Relaxed point defects in SiO2 (C2/m)

Each is one defect in a periodic cell, named by the atoms that it adds and removes. Nearby atoms may have rearranged, and its site needn't be the most stable one. Unless it was free, the lattice is the bulk crystal's, which may come from another functional.

One interstitial C atom (CO48Si24, net moment 2 μB), relaxed in r2SCAN with the lattice free:
73
Lattice="10.4039 0 -0.01 2.8305 7.5472 8.5698 16.0648 0 17.1296" pbc="T T T"
O 9.101 1.767 2.407
Si 10.67 1.541 2.743
Si 7.578 1.549 2.906
O 10.953 1.944 4.28
O 7.444 1.98 4.459
Si 10.833 1.531 5.834
Si 7.729 1.535 5.987
O 9.301 1.705 6.323
O 6.683 5.015 6.467
O 11.782 2.484 6.702
O 12.183 5.091 6.8
O 6.882 2.451 6.994
Si 11.906 3.765 7.671
Si 6.701 3.913 7.655
O 5.305 3.931 8.435
O 10.535 3.991 8.469
O 7.923 4.233 8.646
O 13.12 3.496 8.681
Si 14.499 3.75 9.459
Si 9.278 3.95 9.46
O 9.227 2.494 10.165
O 14.747 2.465 10.397
O 14.394 5.08 10.359
O 9.425 5.086 10.594
O 11.932 5.777 10.977
Si 18.793 1.518 11.11
O 17.236 1.946 11.074
O 13.895 7.546 11.073
Si 15.684 1.543 11.303
Si 13.5 6.003 11.313
O 9.995 7.546 11.312
Si 10.408 5.995 11.476
O 19.345 1.611 12.633
O 13.783 5.6 12.85
O 15.294 1.759 12.855
O 10.274 5.564 13.029
Si 18.958 1.563 14.194
Si 15.844 1.541 14.357
O 17.412 1.947 14.395
Si 13.663 6.013 14.404
Si 10.559 6.009 14.557
O 14.128 7.546 14.604
O 10.117 7.546 14.769
O 12.131 5.839 14.893
O 19.918 2.529 15.027
O 14.613 5.06 15.272
O 15.014 2.453 15.37
O 20.116 5.093 15.553
Si 19.936 3.631 16.215
Si 14.737 3.779 16.24
O 18.54 3.613 16.995
O 23.77 3.553 17.029
O 21.157 3.31 17.206
O 15.951 4.048 17.25
Si 22.513 3.593 18.02
Si 17.329 3.794 18.029
O 22.461 5.05 18.725
O 17.224 2.464 18.929
O 17.578 5.079 18.966
O 22.659 2.458 19.154
O 21.8 7.546 19.161
O 18.294 7.546 19.463
O 20.066 5.598 19.643
Si 21.624 6.026 19.68
Si 18.514 6.001 19.872
O 22.176 5.932 21.202
O 18.125 5.784 21.425
Si 21.788 5.98 22.763
Si 18.675 6.003 22.927
O 20.243 5.597 22.965
O 22.036 7.546 23.273
O 18.5 7.546 23.354
C 21.661 7.546 25.067
